Relaxed structures from a DFT study of one Ni atom on free-standing monolayer h-BN with a six-atom hole (one ring)

They can include metastable forms and reference structures, such as a clean host or a free molecule. Learned potentials proposed many of the starting structures, and made any amorphous part.

A slab (B33N33Ni, net moment 2 μB), relaxed in r2SCAN+rVV10:
67
Lattice="14.9964 0 0 -7.4982 12.9873 0 0 0 14" pbc="T T F"
N 3.703 0.703 0.02
N 6.22 0.722 0.019
N 8.727 0.724 0.018
N 11.233 0.708 0.018
B 7.478 1.444 0.019
B 9.954 1.448 0.019
B 5 1.452 0.02
B 12.201 1.629 0.019
B 2.766 1.659 0.022
N 0.007 2.854 0.022
N 4.983 2.895 0.021
N 7.484 2.886 0.02
N 9.99 2.89 0.02
N 12.515 2.925 0.02
N 2.48 2.958 0.023
B -1.154 3.609 0.021
B 1.153 3.631 0.022
B 6.243 3.62 0.02
B 8.733 3.614 0.02
B 11.225 3.645 0.02
B 3.766 3.674 0.022
N 8.742 5.046 0.02
N -1.243 5.069 0.02
N 1.242 5.086 0.02
N 3.748 5.09 0.021
N 6.24 5.055 0.02
N 11.248 5.06 0.02
B -2.486 5.785 0.02
B -0.004 5.806 0.019
B 2.484 5.81 0.02
B 5.002 5.807 0.02
B 7.492 5.774 0.02
B 9.994 5.773 0.02
N -2.502 7.226 0.019
N -0.004 7.247 0.018
N 2.501 7.249 0.018
N 5.004 7.239 0.019
N 7.495 7.204 0.02
N 10.001 7.2 0.02
B -3.756 7.944 0.02
B 8.749 7.908 0.02
B -1.256 7.958 0.019
B 1.247 7.966 0.018
B 3.757 7.978 0.018
B 6.259 7.957 0.019
N 8.757 9.328 0.02
N -3.769 9.385 0.019
N -1.265 9.4 0.018
N 1.247 9.405 0.017
N 3.77 9.414 0.017
N 6.273 9.396 0.019
B -5.032 10.112 0.02
B -2.528 10.106 0.019
B -0.01 10.112 0.017
B 2.513 10.117 0.017
B 7.537 10.062 0.019
B 5.039 10.181 0.018
N -5.152 11.542 0.019
N -2.571 11.553 0.019
N -0.025 11.558 0.018
N 2.515 11.559 0.017
N 5.095 11.592 0.017
Ni 7.896 11.912 0.019
B -3.896 12.203 0.019
B 3.842 12.208 0.017
B -1.299 12.255 0.019
B 1.251 12.256 0.018

A slab (B33N33Ni, net moment 2 μB), relaxed in r2SCAN+rVV10:
67
Lattice="14.9964 0 0 -7.4982 12.9873 0 0 0 14" pbc="T T F"
N 3.733 0.749 7.011
N 6.235 0.728 7.005
N 8.725 0.715 6.995
N 11.205 0.683 6.989
Ni 0.742 0.896 7.004
B 7.476 1.443 7.001
B 9.942 1.439 6.993
B 2.524 1.511 7.011
B 4.986 1.456 7.009
B 12.187 1.581 6.992
N 0.088 2.769 7.006
N 2.55 2.934 7.015
N 5.02 2.903 7.01
N 7.509 2.891 7.001
N 10.008 2.882 6.996
N 12.546 2.87 6.997
B -1.112 3.526 7.003
B 1.267 3.587 7.01
B 3.784 3.638 7.011
B 6.26 3.615 7.004
B 8.75 3.611 6.998
B 11.249 3.619 6.997
N -1.211 4.999 7.005
N 1.265 5.045 7.009
N 11.271 5.04 7
N 3.771 5.076 7.008
N 6.265 5.062 7.001
N 8.765 5.053 6.998
B -2.455 5.749 7.003
B 0.02 5.759 7.006
B 2.507 5.777 7.006
B 5.009 5.783 7.001
B 7.51 5.77 6.997
B 10.017 5.768 6.999
N -2.489 7.201 7.004
N 0.001 7.206 7.005
N 2.501 7.221 7.001
N 5 7.225 6.995
N 7.509 7.221 6.993
N 10.016 7.21 6.998
B -1.244 7.936 7.004
B 1.245 7.935 7.001
B 6.238 7.913 6.991
B 8.775 7.91 6.995
B -3.732 7.957 7.002
B 3.741 7.956 6.995
N -3.759 9.4 7.002
N -1.26 9.379 7.004
N 1.234 9.374 6.998
N 3.74 9.39 6.99
N 6.216 9.39 6.986
N 8.777 9.388 6.994
B 7.495 9.766 6.989
B -2.51 10.119 7.004
B -0.014 10.098 7
B 2.482 10.095 6.992
B -4.985 10.225 7
B 4.96 10.198 6.987
N -0.02 11.543 6.999
N 2.482 11.534 6.99
N -5.078 11.618 7.003
N -2.529 11.559 7.006
N 5.033 11.581 6.985
B 1.235 12.247 6.995
B 3.787 12.185 6.987
B -3.828 12.275 7.007
B -1.28 12.266 7.004
